Relaxed crystal structures

Co2TeSeBr2 (Pmm2), relaxed in r2SCAN+rVV10:
{"group": "Pmm2", "cell": {"a": 3.538, "b": 4.96, "c": 7.537}, "sites": [["Co", "1a", 0, 0, 0], ["Co", "1d", 0.5, 0.5, 0.2893], ["Te", "1b", 0, 0.5, 0.0629], ["Se", "1c", 0.5, 0, 0.2129], ["Br", "1b", 0, 0.5, 0.5076], ["Br", "1c", 0.5, 0, 0.7835]]}

Ta3CoTe (P4/nmm), relaxed in r2SCAN+rVV10:
{"group": "P4/nmm", "origin": 2, "cell": {"a": 3.297, "c": 17.231}, "sites": [["Ta", "2c", 0.25, 0.25, 0.0487], ["Co", "2c", 0.25, 0.25, 0.8677], ["Ta", "2c", 0.25, 0.25, 0.2152], ["Ta", "2c", 0.25, 0.25, 0.6917], ["Te", "2c", 0.25, 0.25, 0.4036]]}

Ta3CoTe (Pmmn), relaxed in r2SCAN+rVV10:
{"group": "Pmmn", "origin": 2, "cell": {"a": 3.559, "b": 3.473, "c": 15.718}, "sites": [["Ta", "2a", 0.25, 0.25, 0.0603], ["Co", "2a", 0.25, 0.25, 0.9052], ["Ta", "2b", 0.25, 0.75, 0.2082], ["Ta", "2b", 0.25, 0.75, 0.7073], ["Te", "2b", 0.25, 0.75, 0.3958]]}

Hf5Co4Te2 (I4/mmm), relaxed in r2SCAN+rVV10:
{"group": "I4/mmm", "cell": {"a": 3.218, "c": 39.876}, "sites": [["Hf", "2a", 0, 0, 0], ["Co", "4e", 0, 0, 0.4605], ["Hf", "4e", 0, 0, 0.0782], ["Co", "4e", 0, 0, 0.3833], ["Hf", "4e", 0, 0, 0.1569], ["Te", "4e", 0, 0, 0.2935]]}

HfCo (Pm-3m), relaxed in r2SCAN+rVV10:
{"group": "Pm-3m", "cell": {"a": 3.157}, "sites": [["Hf", "1a", 0, 0, 0], ["Co", "1b", 0.5, 0.5, 0.5]]}

Ta3Co2Si2Te2 (R3m), relaxed in r2SCAN+rVV10:
{"group": "R3m", "cell": {"a": 3.898, "c": 39.847}, "sites": [["Te", "3a", 0, 0, 0], ["Ta", "3a", 0, 0, 0.3768], ["Co", "3a", 0, 0, 0.0666], ["Si", "3a", 0, 0, 0.7521], ["Ta", "3a", 0, 0, 0.1262], ["Co", "3a", 0, 0, 0.8134], ["Si", "3a", 0, 0, 0.5006], ["Ta", "3a", 0, 0, 0.8746], ["Te", "3a", 0, 0, 0.2508]]}

W2CoB2 (Immm), relaxed in r2SCAN+rVV10:
{"group": "Immm", "cell": {"a": 7.049, "b": 4.531, "c": 3.163}, "sites": [["Co", "2a", 0, 0, 0], ["W", "4f", 0.2013, 0.5, 0], ["B", "4h", 0, 0.2926, 0.5]]}

W7Co4B7Te2 (Cm), relaxed in r2SCAN+rVV10:
{"group": "Cm", "cell": {"a": 8.203, "b": 3.188, "c": 19.083, "beta": 96.9}, "sites": [["W", "2a", 0.2887, 0, 0], ["B", "2a", 0.5842, 0, 0], ["Co", "2a", 0.0201, 0, 0.0631], ["Co", "2a", 0.9849, 0, 0.9369], ["W", "2a", 0.7452, 0, 0.1199], ["W", "2a", 0.6784, 0, 0.8801], ["B", "2a", 0.4495, 0, 0.1203], ["B", "2a", 0.3825, 0, 0.8797], ["W", "2a", 0.0537, 0, 0.202], ["W", "2a", 0.941, 0, 0.7979], ["B", "2a", 0.3513, 0, 0.2036], ["B", "2a", 0.2375, 0, 0.7965], ["Co", "2a", 0.7857, 0, 0.2611], ["Co", "2a", 0.6398, 0, 0.7391], ["W", "2a", 0.5263, 0, 0.3284], ["W", "2a", 0.3427, 0, 0.6718], ["B", "2a", 0.2131, 0, 0.3117], ["B", "2a", 0.0394, 0, 0.6879], ["Te", "2a", 0.8509, 0, 0.4193], ["Te", "2a", 0.6153, 0, 0.581]]}

W7Co4B7Te2 (Cm), relaxed in r2SCAN+rVV10:
{"group": "Cm", "cell": {"a": 8.27, "b": 3.176, "c": 18.886, "beta": 96.91}, "sites": [["W", "2a", 0.004, 0, 0], ["B", "2a", 0.7125, 0, 0], ["W", "2a", 0.3156, 0, 0.0822], ["W", "2a", 0.2704, 0, 0.9178], ["B", "2a", 0.6102, 0, 0.0848], ["B", "2a", 0.5636, 0, 0.9153], ["Co", "2a", 0.0439, 0, 0.1441], ["Co", "2a", 0.9647, 0, 0.8559], ["W", "2a", 0.7702, 0, 0.2037], ["W", "2a", 0.6583, 0, 0.7963], ["B", "2a", 0.4752, 0, 0.2043], ["B", "2a", 0.363, 0, 0.7957], ["W", "2a", 0.0838, 0, 0.2852], ["W", "2a", 0.9271, 0, 0.7147], ["B", "2a", 0.3692, 0, 0.2849], ["B", "2a", 0.2126, 0, 0.7152], ["Co", "2a", 0.8235, 0, 0.3483], ["Co", "2a", 0.6321, 0, 0.6518], ["Te", "2a", 0.5576, 0, 0.4145], ["Te", "2a", 0.33, 0, 0.5854]]}

Ta7Co4B7Te2 (Cm), relaxed in r2SCAN+rVV10:
{"group": "Cm", "cell": {"a": 8.507, "b": 3.258, "c": 19.095, "beta": 97.08}, "sites": [["Ta", "2a", 0.004, 0, 0], ["B", "2a", 0.7111, 0, 0], ["Ta", "2a", 0.3196, 0, 0.0847], ["Ta", "2a", 0.2727, 0, 0.9153], ["B", "2a", 0.6128, 0, 0.0844], ["B", "2a", 0.5661, 0, 0.9156], ["Co", "2a", 0.0429, 0, 0.146], ["Co", "2a", 0.9621, 0, 0.854], ["Ta", "2a", 0.7675, 0, 0.2038], ["Ta", "2a", 0.6547, 0, 0.7962], ["B", "2a", 0.476, 0, 0.2083], ["B", "2a", 0.3607, 0, 0.7917], ["Ta", "2a", 0.0871, 0, 0.2908], ["Ta", "2a", 0.9262, 0, 0.7091], ["B", "2a", 0.3672, 0, 0.2853], ["B", "2a", 0.2093, 0, 0.7148], ["Co", "2a", 0.8296, 0, 0.3493], ["Co", "2a", 0.6362, 0, 0.6508], ["Te", "2a", 0.5601, 0, 0.4156], ["Te", "2a", 0.3304, 0, 0.5843]]}

Ta3Co2B3Te (C2/m), relaxed in r2SCAN+rVV10:
{"group": "C2/m", "cell": {"a": 8.473, "b": 3.224, "c": 17.576, "beta": 90.95}, "sites": [["Ta", "4i", 0.8558, 0, 0.0452], ["B", "4i", 0.5646, 0, 0.0465], ["Ta", "4i", 0.1513, 0, 0.1386], ["B", "4i", 0.4458, 0, 0.1356], ["Co", "4i", 0.8613, 0, 0.1998], ["Ta", "4i", 0.5662, 0, 0.2695], ["B", "4i", 0.2803, 0, 0.2652], ["Co", "4i", 0.8383, 0, 0.3362], ["Te", "4i", 0.1348, 0, 0.4078]]}

Ta7Co4B7Te2 (Cm), relaxed in r2SCAN+rVV10:
{"group": "Cm", "cell": {"a": 8.427, "b": 3.224, "c": 19.441, "beta": 96.39}, "sites": [["Co", "2a", 0.294, 0, 0], ["Ta", "2a", 0.6037, 0, 0.0619], ["B", "2a", 0.8991, 0, 0.0613], ["Co", "2a", 0.3254, 0, 0.1229], ["Ta", "2a", 0.0465, 0, 0.1854], ["B", "2a", 0.7509, 0, 0.1835], ["Co", "2a", 0.355, 0, 0.2445], ["Ta", "2a", 0.6699, 0, 0.3074], ["B", "2a", 0.9555, 0, 0.3035], ["Co", "2a", 0.4128, 0, 0.368], ["Te", "2a", 0.14, 0, 0.4332], ["Ta", "2a", 0.9857, 0, 0.9412], ["B", "2a", 0.692, 0, 0.9404], ["Ta", "2a", 0.2565, 0, 0.8571], ["B", "2a", 0.549, 0, 0.8591], ["Ta", "2a", 0.9442, 0, 0.7753], ["B", "2a", 0.6563, 0, 0.775], ["Ta", "2a", 0.2038, 0, 0.6869], ["B", "2a", 0.5122, 0, 0.6994], ["Te", "2a", 0.882, 0, 0.5949]]}

Ta3Co2B3Te (C2/m), relaxed in r2SCAN+rVV10:
{"group": "C2/m", "cell": {"a": 8.546, "b": 3.286, "c": 17.107, "beta": 97.24}, "sites": [["Ta", "4i", 0.8668, 0, 0.0474], ["B", "4i", 0.5727, 0, 0.0457], ["Ta", "4i", 0.1801, 0, 0.139], ["B", "4i", 0.4739, 0, 0.1409], ["Ta", "4i", 0.9141, 0, 0.2358], ["B", "4i", 0.6219, 0, 0.2327], ["Co", "4i", 0.2192, 0, 0.2984], ["Co", "4i", 0.5218, 0, 0.345], ["Te", "4i", 0.8344, 0, 0.4069]]}
